Relaxed structures: LaPt3Sn

One point defect at a time was put into LaPt3Sn: La vacancy; Pt vacancy (10-fold site); La interstitial. The perfect cell has 30 atoms. Its lattice was held, and the atoms relaxed.

LaPt3Sn (P4mm), relaxed in r2SCAN:
{"group": "P4mm", "cell": {"a": 4.17, "c": 6.164}, "sites": [["La", "1a", 0, 0, 0.9919], ["Pt", "1b", 0.5, 0.5, 0.9265], ["Pt", "2c", 0, 0.5, 0.614], ["Sn", "1b", 0.5, 0.5, 0.3466]]}

LaPt3Sn (P4mm), relaxed in PBEsol:
{"group": "P4mm", "cell": {"a": 4.121, "c": 6.157}, "sites": [["La", "1a", 0, 0, 0.9916], ["Pt", "1b", 0.5, 0.5, 0.9248], ["Pt", "2c", 0, 0.5, 0.6162], ["Sn", "1b", 0.5, 0.5, 0.3442]]}

A neutral La vacancy in LaPt3Sn (P4mm), 30-atom cell, relaxed in r2SCAN:
{"group": "C2", "cell": {"a": 11.795, "b": 12.328, "c": 9.325, "beta": 108.43}, "sites": [["La", "2a", 0, 0.4979, 0], ["La", "4c", 0.1629, 0.9943, 0.6634], ["La", "4c", 0.1723, 0.495, 0.6722], ["Pt", "2b", 0, 0.3058, 0.5], ["Pt", "2b", 0, 0.8055, 0.5], ["Pt", "4c", 0.0803, 0.9627, 0.3237], ["Pt", "4c", 0.0814, 0.8047, 0.8405], ["Pt", "4c", 0.0833, 0.4644, 0.3359], ["Pt", "4c", 0.0847, 0.3111, 0.8332], ["Pt", "4c", 0.16, 0.8053, 0.158], ["Pt", "4c", 0.168, 0.3106, 0.1676], ["Pt", "4c", 0.2423, 0.964, 0.9979], ["Pt", "4c", 0.2487, 0.3055, 0.4992], ["Sn", "4c", 0.0799, 0.1729, 0.3238], ["Sn", "4c", 0.0839, 0.674, 0.3329], ["Sn", "4c", 0.243, 0.1726, 0.9994]]}

A neutral La vacancy in LaPt3Sn (P4mm), 30-atom cell, relaxed in PBEsol:
{"group": "C2", "cell": {"a": 11.657, "b": 12.313, "c": 9.216, "beta": 108.43}, "sites": [["La", "2a", 0, 0.4981, 0], ["La", "4c", 0.163, 0.9949, 0.6631], ["La", "4c", 0.1718, 0.495, 0.672], ["Pt", "2b", 0, 0.3067, 0.5], ["Pt", "2b", 0, 0.8074, 0.5], ["Pt", "4c", 0.0802, 0.9615, 0.323], ["Pt", "4c", 0.0819, 0.8055, 0.8393], ["Pt", "4c", 0.0834, 0.4633, 0.336], ["Pt", "4c", 0.0846, 0.3123, 0.8335], ["Pt", "4c", 0.161, 0.8059, 0.159], ["Pt", "4c", 0.168, 0.3121, 0.1676], ["Pt", "4c", 0.2415, 0.9627, 0.9978], ["Pt", "4c", 0.2489, 0.3071, 0.4998], ["Sn", "4c", 0.0802, 0.1716, 0.3234], ["Sn", "4c", 0.0838, 0.6726, 0.3333], ["Sn", "4c", 0.2427, 0.171, 0.9995]]}

A neutral Pt vacancy (10-fold site) in LaPt3Sn (P4mm), 30-atom cell, relaxed in r2SCAN:
{"group": "C2", "cell": {"a": 11.795, "b": 12.328, "c": 9.325, "beta": 108.43}, "sites": [["La", "2b", 0, 0.1607, 0.5], ["La", "2b", 0, 0.6757, 0.5], ["La", "4c", 0.1662, 0.1486, 0.1647], ["La", "4c", 0.1674, 0.6672, 0.1689], ["Pt", "2a", 0, 0.4794, 0], ["Pt", "4c", 0.0804, 0.9676, 0.347], ["Pt", "4c", 0.082, 0.478, 0.3305], ["Pt", "4c", 0.0823, 0.1244, 0.8323], ["Pt", "4c", 0.0837, 0.6366, 0.832], ["Pt", "4c", 0.1609, 0.4719, 0.6648], ["Pt", "4c", 0.1697, 0.9712, 0.6744], ["Pt", "4c", 0.2428, 0.4727, 0.0018], ["Pt", "4c", 0.2497, 0.6285, 0.5022], ["Sn", "4c", 0.0753, 0.8509, 0.8567], ["Sn", "4c", 0.0777, 0.3371, 0.8357], ["Sn", "4c", 0.2432, 0.3397, 0.4941]]}

A neutral Pt vacancy (10-fold site) in LaPt3Sn (P4mm), 30-atom cell, relaxed in PBEsol:
{"group": "C2", "cell": {"a": 11.657, "b": 12.313, "c": 9.216, "beta": 108.43}, "sites": [["La", "2b", 0, 0.1603, 0.5], ["La", "2b", 0, 0.6741, 0.5], ["La", "4c", 0.1661, 0.1509, 0.1647], ["La", "4c", 0.1681, 0.666, 0.1689], ["Pt", "2a", 0, 0.4802, 0], ["Pt", "4c", 0.0814, 0.9695, 0.3457], ["Pt", "4c", 0.0817, 0.1235, 0.8329], ["Pt", "4c", 0.082, 0.4788, 0.331], ["Pt", "4c", 0.0837, 0.6355, 0.8321], ["Pt", "4c", 0.1624, 0.4736, 0.666], ["Pt", "4c", 0.1692, 0.9718, 0.674], ["Pt", "4c", 0.2434, 0.4742, 0.0009], ["Pt", "4c", 0.25, 0.1276, 0.498], ["Sn", "4c", 0.0751, 0.8494, 0.8566], ["Sn", "4c", 0.0779, 0.336, 0.8354], ["Sn", "4c", 0.2433, 0.3382, 0.4944]]}

A neutral La interstitial in LaPt3Sn (P4mm), 30-atom cell, relaxed in r2SCAN:
31
Lattice="-4.1703 4.1703 -6.1641 -4.1703 4.1703 6.1641 4.1703 8.3406 0" pbc="T T T"
Pt -2.085 8.341 -4.04
Pt -4.11 6.159 -3.868
Pt -0.06 10.522 -3.868
Pt -2.238 4.161 -3.822
Pt -1.932 12.52 -3.822
Sn -1.993 6.448 -2.237
Sn -6.246 6.547 -2.179
Sn 2.076 10.134 -2.179
Sn -2.178 10.233 -2.237
La -4.17 4.17 -1.461
La 0.028 4.129 -0.452
La -4.199 12.552 -0.452
La -4.161 8.277 -0.13
La -0.009 8.404 -0.13
Pt 2.064 6.268 0.347
Pt -6.234 10.413 0.347
Pt -2.123 2.208 0.448
Pt -2.074 6.138 0.37
Pt -2.096 10.543 0.37
Pt -2.047 14.473 0.448
La -4.17 4.17 1.827
Pt -2.085 8.341 2.188
Pt -1.29 4.254 2.302
Pt 0.049 6.584 2.257
Pt -4.219 10.097 2.257
Pt -2.88 12.427 2.302
Pt -4.221 6.883 2.709
Pt 0.051 9.799 2.709
Sn -2.034 6.157 3.927
Sn -2.136 10.524 3.927
La -4.17 4.17 6.13

A neutral La interstitial in LaPt3Sn (P4mm), 30-atom cell, relaxed in PBEsol:
31
Lattice="-4.1214 4.1214 -6.1567 -4.1214 4.1214 6.1567 4.1214 8.2428 0" pbc="T T T"
Pt -2.061 8.243 -4.038
Pt -4.057 6.089 -3.86
Pt -0.064 10.397 -3.86
Pt -2.224 4.11 -3.817
Pt -1.898 12.376 -3.817
Sn -1.961 6.379 -2.202
Sn -6.194 6.479 -2.159
Sn 2.072 10.006 -2.159
Sn -2.16 10.107 -2.202
La -4.121 4.121 -1.451
La 0.026 4.089 -0.448
La -4.148 12.397 -0.448
La -4.116 8.191 -0.147
La -0.005 8.294 -0.147
Pt -2.075 6.069 0.403
Pt 2.048 6.195 0.357
Pt -6.17 10.291 0.357
Pt -2.046 10.416 0.403
Pt -2.101 2.183 0.469
Pt -2.02 14.303 0.469
La -4.121 4.121 1.79
Pt 0.059 6.512 2.24
Pt -2.061 8.243 2.179
Pt -4.181 9.973 2.24
Pt -1.262 4.208 2.294
Pt -2.86 12.278 2.294
Pt -4.176 6.791 2.625
Pt 0.054 9.695 2.625
Sn -2.022 6.09 3.933
Sn -2.1 10.396 3.933
La -4.121 4.121 6.125
